Relaxed structures: Fm-3m Mg2Si(111) on C2/c ZrMo2O8(20-1)

3 cells of Mg2Si(111) on 1 of ZrMo2O8(20-1), with [2-1-1] along [1-12]; the film is strained by +1.4% and −2.3% in the plane and +0.4% along its normal. The learned potential PET-MAD placed the film on the substrate, for up to three pairs of terminations. DFT then relaxed up to 6 Å on each side of the interface, with the rest of the substrate held and the rest of the film rigid, and the same atoms of each slab alone.

The interface (42 Mg, 14 Mo, 56 O, 21 Si and 7 Zr atoms), relaxed in r2SCAN+rVV10:
140
Lattice="7.6354 0 0 -3.5977 6.7347 0 0 0 60.48" pbc="T T F"
O 0.929 1.634 7.671
O 3.979 4.65 8.22
O 0.951 5.08 8.482
O 6.562 0.326 8.958
Mo 2.72 5.354 9.135
Mo 0.837 1.684 9.348
Zr -0.742 5.107 9.569
O -0.652 3.045 9.681
O 2.068 2.796 9.769
O -2.042 6.686 9.916
O 3.27 5.142 10.856
O 0.58 5.867 10.875
O -0.061 1.362 11.348
O 4.703 1.836 11.287
O -1.761 4.481 11.346
Mo 6.156 2.631 11.595
Zr -3.094 6.199 12.078
Mo 0.744 6.066 12.67
O 2.475 0.007 12.757
O 2.492 6.571 12.963
O 0.6 4.526 13.298
O -1.344 2.558 13.364
O 4.366 4.685 13.536
O 2.455 2.802 14.044
O 0.554 0.717 14.088
O 4.185 0.552 14.238
Mo 2.316 1.175 14.472
Zr 6.149 1.076 14.886
Mo 4.445 4.477 15.3
O 3.015 5.831 15.534
O 4.871 2.706 15.685
O -1.821 5.365 15.728
O 2.537 1.204 16.236
O -0.185 1.964 16.3
O 0.575 4.537 16.808
O 5.116 0.462 16.852
O 3.375 4.071 17.003
Mo 1.944 5.426 17.237
Zr 3.838 2.092 17.651
Mo 0.036 1.992 18.064
O 5.803 2.616 18.299
O 1.798 2.451 18.449
O -0.103 0.366 18.493
O 2.024 5.217 19.001
O 3.668 0.526 19.065
O 3.893 3.292 19.616
O -1.841 5.377 19.573
O -0.111 3.127 19.767
Mo -1.98 3.751 20.001
Zr 1.853 3.651 20.415
Mo 3.747 0.317 20.829
O 2.317 1.672 21.063
O 0.575 5.282 21.214
O 5.116 1.206 21.257
O -1.777 3.776 21.762
O 3.127 4.452 21.943
O -0.124 0.351 22.049
O 0.808 3.086 22.367
Mo 1.171 1.227 22.614
O -0.887 6.671 22.611
Zr -0.443 4.652 23.122
Mo 3.324 4.4 23.697
O -2.557 5.05 23.935
O 1.519 5.099 23.98
O 3.279 2.757 24.068
O -0.782 3.21 24.547
O 0.868 1.162 24.581
O 5.529 0.973 25.367
O -0.43 5.975 25.406
O 3.307 5.367 25.599
Zr -2.436 6.293 25.673
Mo 1.449 6.121 25.754
Mo -0.184 2.535 26.099
O 1.085 3.637 26.417
O 0.536 0.927 27.068
O -1.461 3.006 27.227
O 1.411 6.123 27.486
Mg 1.022 0.985 29.023
Mg 5.181 3.118 28.959
Mg 1.312 5.437 29.28
Si 2.527 3.175 30.024
Si -1.284 5.467 30.017
Si 6.237 0.959 30.241
Mg 3.655 0.967 30.986
Mg -0.07 3.176 31.01
Mg 3.855 5.402 30.989
Mg 2.504 3.225 32.788
Mg -1.253 5.484 32.796
Mg 6.239 0.98 32.872
Si 3.677 0.973 33.797
Si -0.047 3.24 33.793
Si 3.842 5.455 33.796
Mg 1.138 0.966 34.7
Mg 5.029 3.211 34.7
Mg 1.285 5.456 34.7
Mg 3.692 0.98 36.524
Mg -0.052 3.225 36.524
Mg 3.839 5.47 36.524
Si 1.143 0.972 37.443
Si 5.034 3.217 37.443
Si 1.29 5.462 37.443
Mg 6.229 0.966 38.364
Mg 2.484 3.211 38.364
Mg -1.26 5.456 38.364
Mg 1.147 0.98 40.188
Mg 5.038 3.225 40.188
Mg 1.294 5.47 40.188
Si 6.233 0.972 41.107
Si 2.489 3.217 41.107
Si -1.255 5.462 41.107
Mg 3.684 0.966 42.028
Mg -0.061 3.211 42.028
Mg 3.83 5.456 42.028
Mg 6.237 0.98 43.852
Mg 2.493 3.225 43.852
Mg -1.251 5.47 43.852
Si 3.688 0.972 44.771
Si -0.056 3.217 44.771
Si 3.835 5.462 44.771
Mg 1.138 0.966 45.692
Mg 5.029 3.211 45.692
Mg 1.285 5.456 45.692
Mg 3.692 0.98 47.516
Mg -0.052 3.225 47.516
Mg 3.839 5.47 47.516
Si 1.142 0.971 48.416
Si 5.033 3.216 48.416
Si 1.288 5.461 48.416
Mg 6.229 0.965 49.355
Mg 2.484 3.21 49.355
Mg -1.26 5.455 49.355
Mg 1.151 0.987 51.132
Mg 5.042 3.231 51.132
Mg 1.297 5.476 51.132
Si 6.243 0.991 52.126
Si 2.499 3.236 52.126
Si -1.245 5.481 52.126
Mg 3.691 0.984 52.822
Mg -0.053 3.229 52.822
Mg 3.838 5.474 52.822

The strained slab of Fm-3m Mg2Si(111) alone (42 Mg and 21 Si atoms), relaxed in r2SCAN+rVV10:
63
Lattice="7.6354 0 0 -3.5977 6.7347 0 0 0 38.4" pbc="T T F"
Mg 1.119 1.012 7.474
Mg 5.01 3.257 7.474
Mg 1.265 5.502 7.474
Si 6.205 1.006 8.168
Si 2.461 3.251 8.168
Si -1.283 5.496 8.168
Mg 3.663 1.01 9.154
Mg -0.082 3.255 9.154
Mg 3.809 5.5 9.154
Mg 6.22 1.03 10.949
Mg 2.476 3.275 10.949
Mg -1.269 5.519 10.949
Si 3.671 1.022 11.881
Si -0.074 3.267 11.881
Si 3.818 5.512 11.881
Mg 1.121 1.015 12.797
Mg 5.012 3.26 12.797
Mg 1.268 5.505 12.797
Mg 3.675 1.029 14.621
Mg -0.069 3.274 14.621
Mg 3.822 5.519 14.621
Si 1.126 1.021 15.54
Si 5.017 3.266 15.54
Si 1.273 5.511 15.54
Mg 6.212 1.015 16.461
Mg 2.467 3.26 16.461
Mg -1.277 5.505 16.461
Mg 1.13 1.029 18.285
Mg 5.021 3.274 18.285
Mg 1.277 5.519 18.285
Si 6.216 1.021 19.204
Si 2.472 3.266 19.204
Si -1.273 5.511 19.204
Mg 3.666 1.015 20.125
Mg -0.078 3.26 20.125
Mg 3.813 5.505 20.125
Mg 6.22 1.029 21.949
Mg 2.476 3.274 21.949
Mg -1.268 5.519 21.949
Si 3.671 1.021 22.868
Si -0.073 3.266 22.868
Si 3.818 5.511 22.868
Mg 1.121 1.015 23.789
Mg 5.012 3.26 23.789
Mg 1.268 5.505 23.789
Mg 3.675 1.029 25.613
Mg -0.069 3.274 25.613
Mg 3.822 5.519 25.613
Si 1.125 1.02 26.513
Si 5.016 3.265 26.513
Si 1.271 5.51 26.513
Mg 6.212 1.014 27.452
Mg 2.467 3.259 27.452
Mg -1.277 5.504 27.452
Mg 1.134 1.036 29.229
Mg 5.025 3.281 29.229
Mg 1.28 5.526 29.229
Si 6.226 1.04 30.224
Si 2.482 3.285 30.224
Si -1.262 5.53 30.224
Mg 3.674 1.033 30.919
Mg -0.07 3.278 30.919
Mg 3.821 5.523 30.919
